Relaxed surfaces of CuZnSeCl (Pmmn)

Miller indices refer to the conventional cell with roughly a = 3.9 Å, b = 4.0 Å, c = 10.8 Å. A slab's termination, or an adsorbate's site, needn't be the most stable one. Unless it was free, the lattice is the bulk crystal's, which may come from another functional.

A (001) slab (2 Cl, 2 Cu, 2 Se and 2 Zn atoms), relaxed in r2SCAN+rVV10 with the first 4 atoms held:
8
Lattice="3.8608 0 0 0 3.8867 0 0 0 22.7021" pbc="T T F"
Se 0 1.943 9.786
Cu 0 0 11.141
Cu 1.93 1.943 11.561
Se 1.93 0 12.916
Cl 1.93 0 7.029
Zn 1.93 1.943 8.29
Zn 0 0 14.412
Cl 0 1.943 15.673

A (013) slab (10 Cl, 10 Cu, 10 Se and 10 Zn atoms), relaxed in r2SCAN+rVV10 with the first 14 atoms held:
40
Lattice="3.8867 0 0 0 15.8379 0 0 0 26.9847" pbc="T T F"
Se 0 8.814 11.346
Cu 0 11.437 11.364
Cl 1.943 5.55 12.015
Cl 0 2.611 12.336
Cu 1.943 12.562 12.987
Se 1.943 15.185 13.006
Zn 1.943 1.766 13.242
Zn 0 9.218 13.743
Se 0 11.638 13.979
Cu 0 14.26 13.997
Cl 1.943 8.374 14.648
Cl 0 5.434 14.97
Se 1.943 2.17 15.639
Cu 1.943 15.386 15.621
Cl 0 12.58 7.098
Se 1.943 9.268 7.408
Zn 1.943 11.635 7.976
Cu 1.943 7.162 8.643
Cu 0 8.868 8.602
Se 0 5.789 8.684
Cl 1.943 2.432 9.379
Zn 0 3.613 9.58
Cl 0 15.483 9.663
Cu 1.943 9.421 10.066
Se 1.943 12.242 10.356
Zn 1.943 14.644 10.602
Zn 0 6.425 11.028
Zn 1.943 4.559 15.956
Zn 0 12.179 16.383
Se 0 14.581 16.628
Cu 0 1.564 16.919
Cl 1.943 11.34 17.321
Zn 1.943 7.371 17.405
Cl 0 8.552 17.606
Cu 0 3.822 18.342
Se 1.943 5.196 18.3
Cu 1.943 2.117 18.383
Zn 0 15.187 19.009
Se 0 1.717 19.576
Cl 1.943 14.242 19.886

A (012) slab (8 Cl, 8 Cu, 8 Se and 8 Zn atoms), relaxed in r2SCAN+rVV10 with the first 16 atoms held:
32
Lattice="3.8867 0 0 0 13.2782 0 0 0 24.8892" pbc="T T F"
Cu 1.943 3.197 10.211
Zn 0 13.048 10.288
Se 1.943 5.764 10.749
Cl 0 9.096 10.74
Se 0 2.094 10.999
Cl 1.943 12.041 11.008
Cu 0 4.661 11.537
Zn 1.943 8.089 11.46
Zn 0 2.015 13.429
Cu 1.943 5.442 13.352
Se 1.943 8.009 13.89
Cl 0 11.341 13.881
Cl 1.943 1.007 14.149
Se 0 4.339 14.14
Zn 1.943 10.334 14.601
Cu 0 6.906 14.678
Se 1.943 3.367 7.305
Cl 0 6.67 7.613
Cl 1.943 9.563 7.737
Se 0 13.05 7.857
Cu 1.943 1.13 8.103
Zn 0 10.723 8.061
Zn 1.943 5.559 8.295
Cu 0 2.899 8.527
Cu 1.943 7.204 16.362
Zn 0 4.544 16.594
Cu 0 8.973 16.786
Zn 1.943 12.658 16.828
Se 1.943 10.331 17.032
Cl 0 0.54 17.152
Cl 1.943 3.433 17.277
Se 0 6.736 17.584

A (001) slab (4 Cl, 4 Cu, 4 Se and 4 Zn atoms), relaxed in r2SCAN+rVV10 with the first 10 atoms held:
16
Lattice="3.8608 0 0 0 3.8867 0 0 0 33.5044" pbc="T T F"
Cu 0 0 11.141
Cu 1.93 1.943 11.561
Se 1.93 0 12.916
Zn 0 0 14.394
Cl 0 1.943 15.632
Cl 1.93 0 17.872
Zn 1.93 1.943 19.11
Se 0 1.943 20.588
Cu 0 0 21.944
Cu 1.93 1.943 22.363
Cl 1.93 0 7.028
Zn 1.93 1.943 8.287
Se 0 1.943 9.78
Se 1.93 0 23.725
Zn 0 0 25.218
Cl 0 1.943 26.477
